Relaxed structures from a DFT study of these cases:
- B in place of one Al atom in the top plane of the Al-terminated Al3Ta(110) surface
- B in place of one Al atom 1.1 Å below the Al-terminated Al3Ta(110) surface
- B in place of one Al atom 4.0 Å below the Al-terminated Al3Ta(110) surface
- B in place of one Al atom 5.3 Å below the Al-terminated Al3Ta(110) surface

They can include metastable forms, forms that only their symmetry keeps from distorting, and reference structures, such as a clean host or a free molecule. Many lattices were held, and may come from another functional. Learned potentials proposed many of the starting structures, and made any amorphous part.

A slab (41 Al, 1 B and 12 Ta atoms), relaxed in rev-vdW-DF2 with the first 18 atoms held:
54
Lattice="8.5481 0 0 -4.2741 8.1571 0 0 0 24.4" pbc="T T F"
Al 2.137 1.359 5.5
Al 6.411 1.359 5.5
Al -2.137 4.079 5.5
Al 2.137 4.079 5.5
Al -2.137 6.798 5.5
Al 2.137 6.798 5.5
Ta 0 0 6.859
Al 4.274 0 6.859
Al 0 2.719 6.859
Ta 4.274 2.719 6.859
Ta 0 5.438 6.859
Al 4.274 5.438 6.859
Al 2.137 1.359 8.219
Al 6.411 1.359 8.219
Al -2.137 4.079 8.219
Al 2.137 4.079 8.219
Al -2.137 6.798 8.219
Al 2.137 6.798 8.219
Al 0 0 9.59
Ta 4.274 0 9.611
Ta 0 2.719 9.609
Al 4.269 2.718 9.59
Al 0.006 5.439 9.591
Ta 4.273 5.438 9.61
Al 2.137 1.36 10.947
Al 6.409 1.36 10.94
Al -2.137 4.079 10.917
Al 2.137 4.079 10.949
Al -2.136 6.798 10.942
Al 2.136 6.798 10.948
Ta -0.001 0.001 12.311
Al 4.273 0 12.331
Al 0.002 2.719 12.322
Ta 4.27 2.72 12.314
Ta 0.003 5.438 12.316
Al 4.27 5.439 12.324
Al 6.4 1.338 13.631
Al -2.138 4.081 13.571
Al -2.13 6.82 13.633
Al 2.139 1.367 13.655
Al 2.137 4.079 13.659
Al 2.133 6.79 13.656
Ta -0.086 2.764 15.026
Ta 4.36 5.397 15.027
Ta 4.272 0.001 15.053
Al 8.544 0.003 15.231
Al 4.339 2.74 15.291
Al -0.075 5.419 15.295
B 6.416 4.051 15.74
Al 2.131 1.372 16.287
Al 6.415 1.463 16.274
Al 2.137 4.081 16.293
Al -2.148 6.711 16.278
Al 2.141 6.79 16.287

A slab (41 Al, 1 B and 12 Ta atoms), relaxed in rev-vdW-DF2 with the first 18 atoms held:
54
Lattice="8.5481 0 0 -4.2741 8.1571 0 0 0 24.4" pbc="T T F"
Al 2.137 1.359 5.5
Al 6.411 1.359 5.5
Al -2.137 4.079 5.5
Al 2.137 4.079 5.5
Al -2.137 6.798 5.5
Al 2.137 6.798 5.5
Ta 0 0 6.859
Al 4.274 0 6.859
Al 0 2.719 6.859
Ta 4.274 2.719 6.859
Ta 0 5.438 6.859
Al 4.274 5.438 6.859
Al 2.137 1.359 8.219
Al 6.411 1.359 8.219
Al -2.137 4.079 8.219
Al 2.137 4.079 8.219
Al -2.137 6.798 8.219
Al 2.137 6.798 8.219
Al 0 0 9.605
Ta 4.274 0 9.607
Ta 0 2.716 9.608
Al 4.274 2.719 9.586
Al 0 5.438 9.586
Ta 4.274 5.441 9.608
Al 2.135 1.357 10.942
Al 6.414 1.357 10.942
Al -2.137 4.079 10.94
Al 2.137 4.078 10.94
Al -2.14 6.799 10.942
Al 2.14 6.799 10.942
Al 4.274 0 12.308
Al 0 2.711 12.315
Ta 4.274 2.725 12.3
Ta 0 5.432 12.3
Al 4.274 5.446 12.315
Ta 0 0 12.378
Al 2.156 1.35 13.63
Al 6.392 1.351 13.63
Al -2.137 4.078 13.634
Al 2.137 4.078 13.634
Al -2.118 6.806 13.629
Al 2.118 6.806 13.63
Ta 4.274 -0.001 15.019
Ta 0 2.578 15.006
Ta 4.274 5.578 15.006
B 0.002 0 15.19
Al 4.274 2.742 15.215
Al 0 5.414 15.215
Al 2.075 1.307 16.232
Al 6.474 1.308 16.232
Al -2.2 6.849 16.231
Al 2.201 6.849 16.232
Al -2.137 4.078 16.265
Al 2.138 4.078 16.265

A slab (41 Al, 1 B and 12 Ta atoms), relaxed in rev-vdW-DF2 with the first 18 atoms held:
54
Lattice="8.5481 0 0 -4.2741 8.1571 0 0 0 24.4" pbc="T T F"
Al 2.137 1.359 5.5
Al 6.411 1.359 5.5
Al -2.137 4.079 5.5
Al 2.137 4.079 5.5
Al -2.137 6.798 5.5
Al 2.137 6.798 5.5
Ta 0 0 6.859
Al 4.274 0 6.859
Al 0 2.719 6.859
Ta 4.274 2.719 6.859
Ta 0 5.438 6.859
Al 4.274 5.438 6.859
Al 2.137 1.359 8.219
Al 6.411 1.359 8.219
Al -2.137 4.079 8.219
Al 2.137 4.079 8.219
Al -2.137 6.798 8.219
Al 2.137 6.798 8.219
Ta 4.274 0.013 9.593
Ta 0 2.707 9.593
Al 4.276 2.73 9.575
Al 0.002 5.439 9.573
Al 4.275 8.146 9.576
Ta 4.274 5.438 9.76
Al 2.137 1.36 10.924
Al 6.412 1.36 10.924
Al -2.118 4.093 10.933
Al 2.118 4.094 10.933
Al -2.119 6.784 10.933
Al 2.118 6.784 10.933
Al 4.275 0.04 12.281
Al 0.001 2.681 12.281
Ta 4.274 2.87 12.272
Ta -0.001 5.439 12.265
B 4.277 5.438 12.269
Ta 4.273 8.009 12.272
Al 2.136 1.36 13.601
Al 6.411 1.361 13.601
Al -2.109 4.096 13.575
Al 2.108 4.095 13.575
Al -2.109 6.784 13.576
Al 2.108 6.784 13.576
Ta 4.274 5.439 14.727
Ta 4.273 0.01 14.972
Ta -0.001 2.711 14.971
Al 4.273 2.738 15.164
Al -0.001 5.439 15.193
Al 4.273 8.139 15.163
Al 2.137 1.361 16.227
Al 6.411 1.361 16.227
Al 2.154 4.098 16.194
Al 6.394 4.099 16.194
Al -2.154 6.78 16.195
Al 2.154 6.781 16.194

A slab (41 Al, 1 B and 12 Ta atoms), relaxed in rev-vdW-DF2 with the first 18 atoms held:
54
Lattice="8.5481 0 0 -4.2741 8.1571 0 0 0 24.4" pbc="T T F"
Al 2.137 1.359 5.5
Al 6.411 1.359 5.5
Al -2.137 4.079 5.5
Al 2.137 4.079 5.5
Al -2.137 6.798 5.5
Al 2.137 6.798 5.5
Ta 0 0 6.859
Al 4.274 0 6.859
Al 0 2.719 6.859
Ta 4.274 2.719 6.859
Ta 0 5.438 6.859
Al 4.274 5.438 6.859
Al 2.137 1.359 8.219
Al 6.411 1.359 8.219
Al -2.137 4.079 8.219
Al 2.137 4.079 8.219
Al -2.137 6.798 8.219
Al 2.137 6.798 8.219
Al 0.001 0 9.576
Ta 4.274 0 9.596
Al 4.245 2.72 9.569
Ta 0.038 2.75 9.61
Al 0.03 5.437 9.57
Ta 4.236 5.407 9.611
Al 6.411 1.332 10.916
Al 2.136 1.479 10.926
Al -2.137 4.079 10.912
B 2.14 4.077 10.853
Al 2.138 6.679 10.926
Al -2.137 6.825 10.916
Ta 4.256 2.742 12.246
Ta 0.016 5.417 12.247
Ta 0 0.001 12.274
Al 4.274 0.001 12.282
Al -0.011 2.716 12.277
Al 4.287 5.442 12.278
Al 2.137 4.08 13.44
Al 2.144 1.361 13.608
Al 6.412 1.36 13.601
Al -2.137 4.079 13.602
Al -2.138 6.799 13.601
Al 2.129 6.798 13.608
Ta 4.274 0.001 14.978
Ta 0.004 2.722 14.964
Ta 4.269 5.437 14.964
Al 0 0.001 15.19
Al 4.277 2.719 15.168
Al -0.003 5.44 15.169
Al 2.137 4.079 16.148
Al 2.135 1.363 16.238
Al 6.413 1.362 16.237
Al -2.137 4.079 16.235
Al -2.14 6.797 16.237
Al 2.139 6.796 16.238
